Relaxed structures from a DFT study of a Si dangling bond (backed by three Si, a centre of the Pb family) near the interface of SiO2 on Si(110)

They can include metastable forms and reference structures, such as a clean host or a free molecule. Learned potentials proposed many of the starting structures, and made any amorphous part.

A reaction's end (H7O73Si152, net moment 1 μB), relaxed in r2SCAN:
232
Lattice="10.8886 0 0 0 11.5491 0 -0.1241 0.8352 31.0585" pbc="T T T"
Si 1.528 4.1 0.526
Si 1.502 0.31 0.606
Si 7.959 2.084 0.624
Si 7.902 6.038 0.644
H 6.254 6.212 0.646
Si 2.866 6.057 0.68
Si 1.422 7.894 0.679
Si 2.718 9.859 0.707
Si 6.624 0.177 0.827
Si 2.906 2.195 0.761
Si 6.669 8.065 0.849
Si 8.089 9.926 0.799
Si 6.703 4.029 0.859
Si 9.52 2.174 2.433
Si 0.03 4.102 2.428
Si 0.029 0.281 2.497
Si 9.516 6.03 2.475
Si 10.873 7.95 2.556
Si 9.544 9.904 2.621
Si 4.085 6.03 2.684
Si 3.988 9.881 2.695
Si 5.349 0.239 2.76
Si 4.051 2.194 2.784
Si 5.408 4.098 2.777
Si 5.377 7.995 2.773
Si 8.189 2.182 4.444
Si 1.302 0.268 4.511
Si 1.29 4.113 4.466
Si 2.662 6.028 4.545
Si 8.181 6.03 4.468
Si 1.302 7.95 4.528
Si 6.818 0.261 4.574
Si 2.641 2.193 4.617
Si 6.836 4.102 4.597
Si 6.828 7.966 4.593
Si 2.639 9.884 4.586
Si 8.181 9.892 4.554
Si 9.502 2.184 6.415
Si 10.852 4.114 6.419
Si 9.497 6.038 6.43
Si 5.427 0.265 6.479
Si 10.857 0.263 6.454
Si 4.06 2.191 6.493
Si 5.434 4.11 6.488
Si 4.059 6.03 6.454
Si 5.426 7.958 6.488
Si 10.857 7.956 6.468
Si 4.059 9.886 6.473
Si 9.509 9.886 6.487
Si 8.137 2.188 8.349
Si 1.345 0.262 8.376
Si 6.776 0.263 8.402
Si 2.701 2.19 8.405
Si 1.337 4.113 8.35
Si 6.777 4.113 8.41
Si 2.706 6.035 8.381
Si 8.133 6.04 8.361
Si 1.346 7.959 8.386
Si 6.771 7.962 8.418
Si 2.707 9.886 8.404
Si 8.134 9.885 8.398
Si 4.054 2.189 10.329
Si 9.503 2.186 10.272
Si -0.028 4.117 10.276
Si 5.417 4.114 10.33
Si 4.058 6.039 10.312
Si 9.501 6.043 10.28
Si -0.016 7.962 10.315
Si 5.419 7.965 10.348
Si 4.056 9.886 10.341
Si 9.508 9.883 10.309
Si -0.023 11.81 10.3
Si 5.415 11.812 10.323
Si 2.678 2.188 12.236
Si 8.14 2.185 12.198
Si 1.328 4.122 12.206
Si 6.786 4.116 12.241
Si 2.696 6.043 12.229
Si 8.144 6.045 12.207
Si 8.156 9.886 12.236
Si 1.327 11.805 12.237
Si 6.787 11.801 12.233
Si 1.334 7.967 12.258
Si 6.783 7.974 12.275
Si 2.697 9.89 12.271
Si 4.066 2.174 14.131
Si 9.517 2.183 14.101
Si -0.029 4.114 14.129
Si 4.08 6.059 14.136
Si 9.497 6.051 14.127
Si 5.417 11.813 14.149
Si 5.409 4.104 14.156
Si -0.023 7.967 14.195
Si 5.415 7.985 14.211
Si 4.035 9.895 14.224
Si 9.496 9.882 14.173
Si -0.026 11.806 14.167
Si 8.205 2.192 16.033
Si 1.454 4.098 15.962
Si 8.07 6.044 15.993
Si 2.712 6.057 16.032
Si 2.767 2.156 16.073
Si 6.779 4.087 16.064
Si 8.075 9.898 16.058
Si 1.319 11.84 16.109
Si 6.779 11.846 16.062
Si 1.297 7.96 16.162
Si 6.702 7.98 16.194
Si 2.667 9.89 16.178
Si 9.496 5.933 17.816
Si 9.627 2.323 17.936
Si 0.168 4.185 17.863
Si 4.113 2.173 18.02
Si 5.447 4.103 18.021
Si 4.023 5.979 17.972
Si 10.677 7.956 18.012
Si 9.413 9.955 17.962
Si -0.054 11.815 18.045
Si 5.453 11.79 18.006
Si 5.281 7.931 18.16
Si 3.987 9.966 18.165
O 8.582 2.757 19.142
O 8.583 5.511 19.133
H 3.207 2.179 19.208
O 0.992 4.329 19.302
O 3.08 5.947 19.321
O 6.426 11.703 19.334
O 6.361 4.129 19.404
O 8.53 10.082 19.356
O 0.855 11.603 19.404
O 6.089 7.66 19.592
O 3.124 10.276 19.55
Si 7.948 4.136 19.718
Si 1.893 5.328 20.216
Si 0.271 7.919 20.3
Si 7.428 10.84 20.26
Si 1.762 10.656 20.36
O 1.019 6.558 20.797
O 1.051 9.264 20.766
H 9.832 7.944 20.943
Si 6.103 8.176 21.119
O 6.656 9.697 21.106
O 8.284 4.125 21.274
O 8.088 11.883 21.303
O 2.497 4.512 21.459
O 1.957 11.462 21.736
O 4.618 8.215 21.783
O 6.972 7.195 22.093
O 3.103 2.102 22.369
O 4.954 3.986 22.362
Si 3.359 3.691 22.523
Si 8.732 4.601 22.73
Si 7.702 0.834 22.794
O 6.609 2.016 22.789
O 9.188 6.162 22.804
Si 2.088 0.981 22.939
O 9.976 3.723 23.241
Si 8.095 7.268 23.279
O 0.713 1.692 23.418
Si 6.086 3.417 23.388
Si 4.437 8.336 23.39
O 8.411 8.862 23.44
O 9.035 1.28 23.563
O 7.375 4.375 23.608
O 7.017 11.166 23.575
O 3.193 9.277 23.76
Si 10.217 2.292 23.964
O 4.115 6.861 23.999
O 5.813 8.925 24.028
O 2.933 4.055 24.054
Si 7.224 9.709 24.193
O 2.686 11.779 24.247
H 0.352 9.22 24.607
O 0.773 10.082 24.599
Si 2.372 10.268 24.747
O 5.341 3.276 24.832
O 7.822 6.848 24.842
Si 3.892 3.8 25.346
Si 3.602 6.7 25.532
O 10.134 2.536 25.572
O 1.996 6.961 25.623
O 7.596 9.912 25.753
O 10.281 7.168 25.925
O 9.078 4.885 26.127
O 3.994 5.236 26.101
Si 8.804 6.479 26.08
H 6.715 0.712 26.281
O 3.255 2.681 26.304
O 2.842 10.026 26.283
O 4.357 7.854 26.363
Si 9.466 3.437 26.74
Si 0.806 7.027 26.713
Si 6.776 10.887 26.775
O 5.297 10.297 26.931
Si 4.062 9.291 27.051
O 8.126 2.796 27.398
O 8.119 7.031 27.434
O 1.366 1.292 27.574
O 0.885 5.732 27.649
Si 2.644 2.263 27.728
O 1.027 8.281 27.694
O 10.472 3.573 28.006
O 7.473 10.846 28.233
O 9.859 12.007 28.339
O 2.174 3.608 28.508
O 9.689 9.403 28.49
O 3.735 1.461 28.62
Si 0.796 4.45 28.604
O 3.853 8.93 28.617
O 7.364 4.94 28.711
Si 0.534 12.107 28.746
O 5.927 2.815 28.849
Si 7.447 3.339 28.768
Si 7.367 6.54 28.77
O 5.859 7.129 28.828
Si 0.363 9.163 28.855
O 1.111 10.6 28.921
Si 8.931 10.783 28.876
Si 4.759 8.028 29.618
Si 4.801 2.033 29.691
O 8.307 2.885 30.079
O 0.56 4.873 30.148
O 8.197 7 30.101
O 0.661 1.318 30.175
O 0.469 8.494 30.32
O 3.753 7.053 30.433
O 5.52 0.864 30.546
O 8.865 10.867 30.485
O 5.569 9.054 30.579
H 3.537 10.676 30.625
O 4.006 3.015 30.701
H 5.637 4.938 30.773

A reaction's end (H7O73Si152, net moment 1 μB), relaxed in HSE06:
232
Lattice="10.8886 0 0 0 11.5491 0 -0.1241 0.8352 31.0585" pbc="T T T"
Si 1.535 4.113 0.539
Si 1.522 0.323 0.63
Si 7.94 2.157 0.647
Si 7.96 6.092 0.647
Si 2.881 6.066 0.704
Si 1.442 7.908 0.7
Si 2.733 9.873 0.736
Si 2.921 2.216 0.776
Si 8.076 9.938 0.829
Si 6.627 0.216 0.864
Si 6.74 4.13 0.936
Si 6.693 8.051 0.878
Si 9.516 2.204 2.449
Si 0.033 4.125 2.436
Si 0.034 0.307 2.51
Si 9.519 6.046 2.462
Si 0 7.963 2.572
Si 9.56 9.92 2.632
Si 4.073 6.049 2.723
Si 4.004 9.888 2.717
Si 5.352 0.257 2.793
Si 4.055 2.21 2.802
Si 5.393 4.124 2.792
Si 5.389 7.997 2.795
Si 1.306 0.286 4.521
Si 8.19 2.204 4.455
Si 1.288 4.133 4.479
Si 8.19 6.044 4.463
Si 1.305 7.97 4.546
Si 6.828 0.277 4.595
Si 2.639 2.215 4.629
Si 6.837 4.125 4.607
Si 2.656 6.048 4.575
Si 6.839 7.976 4.611
Si 2.645 9.901 4.599
Si 8.191 9.906 4.562
Si 9.502 2.201 6.422
Si 10.852 4.13 6.428
Si 9.499 6.053 6.431
Si 5.43 0.282 6.488
Si 10.858 0.28 6.459
Si 4.064 2.209 6.498
Si 5.437 4.127 6.499
Si 4.065 6.047 6.47
Si 5.431 7.974 6.498
Si 10.857 7.972 6.479
Si 4.065 9.902 6.481
Si 9.512 9.902 6.496
Si 1.349 0.277 8.378
Si 6.778 0.278 8.408
Si 2.704 2.205 8.408
Si 8.139 2.203 8.354
Si 1.341 4.128 8.353
Si 6.782 4.127 8.415
Si 2.709 6.05 8.39
Si 8.135 6.055 8.36
Si 1.35 7.973 8.391
Si 6.775 7.976 8.425
Si 2.71 9.9 8.408
Si 8.135 9.901 8.402
Si 4.058 2.202 10.327
Si 9.508 2.199 10.271
Si -0.025 4.13 10.274
Si 5.419 4.127 10.33
Si 4.063 6.052 10.315
Si 9.506 6.057 10.274
Si -0.014 7.976 10.314
Si 4.061 9.899 10.341
Si 9.513 9.897 10.308
Si -0.02 11.823 10.298
Si 5.418 11.825 10.325
Si 5.422 7.978 10.351
Si 2.679 2.199 12.228
Si 8.143 2.196 12.192
Si 1.332 4.134 12.2
Si 6.791 4.128 12.235
Si 2.699 6.055 12.226
Si 8.148 6.057 12.198
Si 8.16 9.897 12.231
Si 1.332 11.816 12.23
Si 6.792 11.812 12.229
Si 1.338 7.979 12.252
Si 6.789 7.985 12.273
Si 2.7 9.901 12.267
Si 4.072 2.183 14.115
Si 9.524 2.192 14.089
Si -0.026 4.125 14.118
Si 5.411 4.114 14.142
Si 4.085 6.071 14.128
Si 9.503 6.062 14.113
Si 5.42 11.822 14.14
Si -0.018 7.977 14.184
Si 5.42 7.995 14.204
Si 4.04 9.904 14.216
Si 9.501 9.89 14.165
Si -0.021 11.815 14.156
Si 1.465 4.105 15.942
Si 8.211 2.199 16.016
Si 6.79 4.093 16.038
Si 2.717 6.067 16.022
Si 8.071 6.054 15.972
Si 8.077 9.905 16.044
Si 6.785 11.854 16.047
Si 2.775 2.163 16.054
Si 1.301 7.967 16.149
Si 1.329 11.849 16.091
Si 6.703 7.988 16.188
Si 2.67 9.898 16.165
Si 0.176 4.193 17.839
Si 9.5 5.935 17.788
Si 9.639 2.331 17.911
Si 9.418 9.967 17.944
Si 4.128 2.18 17.993
Si 5.464 4.105 17.99
Si 4.034 5.975 17.959
Si 10.672 7.961 17.99
Si -0.044 11.824 18.023
Si 5.459 11.793 17.99
Si 5.276 7.937 18.155
Si 3.985 9.977 18.152
O 8.606 2.761 19.124
O 8.593 5.508 19.104
H 3.225 2.193 19.18
O 0.995 4.337 19.276
O 3.106 5.91 19.311
O 8.544 10.107 19.339
O 6.426 11.698 19.318
O 6.38 4.122 19.368
O 0.858 11.615 19.384
O 3.124 10.3 19.533
O 6.075 7.67 19.589
Si 7.962 4.136 19.692
Si 1.9 5.32 20.196
Si 7.435 10.848 20.243
Si 0.28 7.918 20.272
Si 1.757 10.665 20.34
O 1.055 9.266 20.722
O 1.044 6.566 20.759
H 9.851 7.933 20.931
Si 6.109 8.186 21.115
O 6.676 9.697 21.085
O 8.29 4.131 21.248
O 8.081 11.889 21.294
O 2.474 4.502 21.452
O 1.923 11.451 21.731
O 4.63 8.239 21.785
O 6.973 7.207 22.092
O 3.057 2.087 22.346
O 4.921 3.954 22.346
Si 3.327 3.668 22.509
Si 8.708 4.595 22.714
Si 7.69 0.824 22.786
O 6.598 2.004 22.781
O 9.17 6.152 22.799
Si 2.051 0.969 22.933
O 9.934 3.707 23.244
Si 8.091 7.265 23.282
O 0.68 1.681 23.418
Si 6.061 3.402 23.368
Si 4.446 8.352 23.389
O 8.414 8.855 23.445
O 9.012 1.265 23.572
O 7.336 4.378 23.569
O 7.006 11.152 23.556
O 3.217 9.305 23.762
Si 10.188 2.282 23.97
O 2.912 4.021 24.043
O 4.097 6.883 23.99
O 5.826 8.913 24.038
Si 7.23 9.707 24.192
O 2.659 11.783 24.245
H 0.39 9.185 24.629
O 0.793 10.053 24.628
O 5.323 3.257 24.811
O 7.834 6.846 24.847
Si 2.387 10.27 24.76
Si 3.878 3.785 25.328
Si 3.596 6.704 25.521
O 10.11 2.53 25.577
O 1.996 6.967 25.637
O 7.607 9.93 25.744
O 10.291 7.147 25.936
O 9.068 4.876 26.119
O 3.993 5.231 26.051
Si 8.812 6.469 26.085
H 6.688 0.709 26.283
O 3.255 2.692 26.323
O 2.88 10.023 26.288
O 4.359 7.832 26.375
Si 9.461 3.44 26.747
Si 0.81 7.025 26.731
Si 6.785 10.886 26.777
O 5.325 10.263 26.958
Si 4.084 9.27 27.066
O 8.131 2.817 27.434
O 8.145 7.01 27.447
O 1.391 1.272 27.596
Si 2.651 2.265 27.747
O 0.91 5.737 27.67
O 1.012 8.281 27.71
O 10.47 3.598 28.003
O 7.5 10.862 28.224
H 4.442 5.101 28.35
O 9.882 12.008 28.374
O 2.148 3.588 28.528
O 9.695 9.411 28.536
O 3.751 1.492 28.649
Si 0.794 4.455 28.619
O 3.876 8.903 28.632
Si 7.461 3.36 28.806
O 7.323 4.955 28.75
Si 7.425 6.551 28.811
Si 0.558 12.098 28.772
O 5.968 2.783 28.892
O 5.949 7.205 28.9
Si 0.367 9.162 28.881
O 1.125 10.591 28.943
Si 8.939 10.795 28.901
H 4.287 5.02 29.069
Si 4.813 2.053 29.727
Si 4.781 8.032 29.658
O 8.328 2.943 30.122
O 8.32 6.961 30.111
O 0.689 1.306 30.198
O 0.572 4.88 30.163
O 0.49 8.501 30.345
O 3.801 7.039 30.483
O 8.83 10.885 30.502
O 5.498 0.885 30.605
H 3.545 10.698 30.65
O 4.032 3.061 30.726
O 5.522 9.046 30.67

A reaction's end (H7O73Si152, net moment 1 μB), relaxed in HSE06:
232
Lattice="10.8886 0 0 0 11.5491 0 -0.1241 0.8352 31.0585" pbc="T T T"
Si 1.417 4.05 0.535
H 3.976 4.54 0.624
Si 3.092 5.794 0.617
Si 1.495 0.256 0.654
Si 7.925 2.173 0.659
Si 7.954 6.09 0.66
Si 1.507 7.798 0.749
Si 2.862 2.178 0.783
Si 2.748 9.812 0.761
Si 8.067 9.936 0.844
Si 6.625 0.225 0.858
Si 6.677 4.145 0.895
Si 6.697 8.047 0.902
Si 0.014 0.284 2.527
Si 9.492 2.179 2.466
Si 10.87 4.111 2.464
Si 9.495 6.039 2.482
Si 0.005 7.925 2.581
Si 9.559 9.895 2.638
Si 4.005 9.915 2.739
Si 5.336 0.293 2.782
Si 4.033 2.251 2.796
Si 5.39 4.164 2.82
Si 4.087 6.109 2.765
Si 5.4 8.039 2.822
Si 1.295 0.29 4.532
Si 8.18 2.19 4.477
Si 1.279 4.137 4.481
Si 8.175 6.042 4.486
Si 6.812 0.273 4.591
Si 2.63 2.219 4.631
Si 6.834 4.114 4.623
Si 2.639 6.062 4.586
Si 1.288 7.976 4.565
Si 6.836 7.979 4.639
Si 2.632 9.906 4.61
Si 8.187 9.903 4.57
Si 9.499 2.203 6.435
Si 10.845 4.135 6.434
Si 9.492 6.057 6.444
Si 5.417 0.28 6.49
Si 10.853 0.284 6.473
Si 4.053 2.209 6.502
Si 5.427 4.126 6.505
Si 4.054 6.046 6.477
Si 5.416 7.976 6.513
Si 10.842 7.98 6.494
Si 4.05 9.903 6.493
Si 9.501 9.911 6.508
Si 1.341 0.28 8.389
Si 6.766 0.282 8.411
Si 2.696 2.207 8.413
Si 8.129 2.205 8.361
Si 1.332 4.13 8.36
Si 6.771 4.13 8.422
Si 2.698 6.051 8.397
Si 8.124 6.057 8.369
Si 1.34 7.976 8.401
Si 6.764 7.979 8.435
Si 2.699 9.902 8.419
Si 8.121 9.905 8.41
Si -0.032 0.277 10.304
Si 5.406 0.28 10.329
Si 4.048 2.206 10.333
Si 9.497 2.202 10.277
Si -0.036 4.133 10.28
Si 5.408 4.13 10.335
Si 4.052 6.056 10.321
Si 9.495 6.059 10.283
Si -0.025 7.979 10.322
Si 4.051 9.902 10.349
Si 9.502 9.9 10.313
Si 5.411 7.98 10.359
Si 2.667 2.203 12.232
Si 8.131 2.2 12.196
Si 1.321 4.138 12.206
Si 6.78 4.132 12.239
Si 2.687 6.058 12.231
Si 8.137 6.059 12.206
Si 8.148 9.901 12.235
Si 1.322 11.819 12.233
Si 6.781 11.816 12.232
Si 1.327 7.982 12.258
Si 6.779 7.988 12.278
Si 2.689 9.904 12.272
Si 4.061 2.188 14.118
Si 9.513 2.196 14.091
Si -0.037 4.128 14.125
Si 5.399 4.118 14.144
Si 4.073 6.074 14.131
Si 9.492 6.064 14.121
Si 5.408 11.826 14.142
Si -0.031 7.98 14.188
Si 5.408 7.998 14.206
Si 4.03 9.907 14.219
Si 9.489 9.894 14.167
Si -0.034 11.819 14.156
Si 8.201 2.205 16.017
Si 1.451 4.109 15.951
Si 6.777 4.097 16.04
Si 2.702 6.071 16.023
Si 8.062 6.056 15.982
Si 8.064 9.91 16.043
Si 6.775 11.86 16.048
Si 2.762 2.167 16.055
Si 1.317 11.852 16.088
Si 1.285 7.97 16.151
Si 6.696 7.991 16.185
Si 2.655 9.899 16.163
Si 9.489 5.938 17.802
Si 9.629 2.337 17.912
Si 0.17 4.2 17.855
Si 9.405 9.974 17.942
Si 4.113 2.181 17.993
Si 5.447 4.107 17.988
Si 4.021 5.981 17.955
Si 10.658 7.968 17.993
Si -0.057 11.83 18.015
Si 5.442 11.794 17.985
Si 5.269 7.939 18.146
Si 3.974 9.976 18.145
O 8.587 2.759 19.12
O 8.583 5.505 19.118
H 3.211 2.195 19.181
O 0.992 4.346 19.292
O 3.094 5.929 19.308
O 8.533 10.118 19.337
O 6.402 11.692 19.316
O 6.362 4.124 19.366
O 0.851 11.623 19.371
O 3.115 10.299 19.527
O 6.077 7.666 19.573
Si 7.943 4.131 19.694
Si 1.895 5.342 20.204
Si 7.415 10.847 20.241
Si 0.268 7.937 20.275
Si 1.751 10.678 20.331
O 1.042 9.285 20.726
O 1.033 6.586 20.76
H 9.839 7.953 20.933
Si 6.116 8.168 21.102
O 6.666 9.687 21.079
O 8.257 4.109 21.252
O 8.047 11.898 21.29
O 2.483 4.55 21.469
O 1.926 11.481 21.709
O 4.643 8.202 21.784
O 6.994 7.184 22.063
O 3.034 2.131 22.342
O 4.925 3.968 22.368
Si 3.326 3.705 22.527
Si 8.701 4.578 22.709
Si 7.669 0.819 22.789
O 6.575 1.997 22.817
O 9.184 6.129 22.776
Si 2.047 0.993 22.917
O 9.931 3.691 23.228
Si 8.115 7.253 23.25
O 0.67 1.673 23.426
Si 6.055 3.406 23.395
Si 4.474 8.334 23.388
O 8.445 8.844 23.383
O 9.003 1.25 23.559
O 7.343 4.369 23.586
O 7.002 11.133 23.552
O 3.264 9.318 23.745
Si 10.172 2.27 23.964
O 4.109 6.88 24.012
O 5.87 8.873 24.02
O 2.917 4.058 24.063
Si 7.269 9.681 24.158
O 2.68 11.802 24.21
H 0.431 9.18 24.572
O 0.821 10.053 24.573
Si 2.411 10.289 24.718
O 5.316 3.276 24.84
O 7.869 6.856 24.824
Si 3.872 3.811 25.356
Si 3.611 6.721 25.547
O 10.067 2.524 25.567
O 2.008 6.965 25.65
O 7.707 9.889 25.697
O 10.303 7.155 25.96
O 9.062 4.89 26.137
O 4.001 5.25 26.098
Si 8.817 6.486 26.087
H 6.946 0.713 26.303
O 3.219 2.709 26.326
O 2.892 10.071 26.252
O 4.366 7.877 26.375
Si 9.435 3.439 26.742
Si 0.826 7.018 26.745
O 5.38 10.354 26.73
Si 6.898 10.863 26.722
Si 4.149 9.366 26.981
O 8.105 2.824 27.443
O 8.123 7.048 27.431
O 1.383 1.253 27.628
O 0.901 5.721 27.676
O 1.063 8.263 27.732
Si 2.639 2.257 27.753
O 10.472 3.561 27.977
O 7.524 10.706 28.206
O 9.888 11.921 28.367
O 2.148 3.584 28.548
O 3.762 1.478 28.62
Si 0.775 4.431 28.609
O 4.024 9.124 28.567
O 9.742 9.327 28.632
O 7.331 4.985 28.714
Si 7.43 3.392 28.803
Si 7.399 6.58 28.793
Si 0.556 12.05 28.791
O 5.917 2.862 28.905
O 5.907 7.206 28.877
Si 0.427 9.109 28.932
Si 8.953 10.71 28.919
O 1.149 10.555 28.992
Si 4.78 8.13 29.594
Si 4.796 2.051 29.719
O 8.29 2.973 30.124
O 0.484 4.837 30.15
O 8.274 6.984 30.11
O 0.66 1.256 30.222
O 3.618 7.257 30.286
O 0.596 8.406 30.377
O 8.808 10.873 30.51
O 5.53 0.894 30.572
O 3.961 2.996 30.727
O 5.541 9.033 30.687
H 3.558 10.68 30.674
H 5.644 5.009 30.779
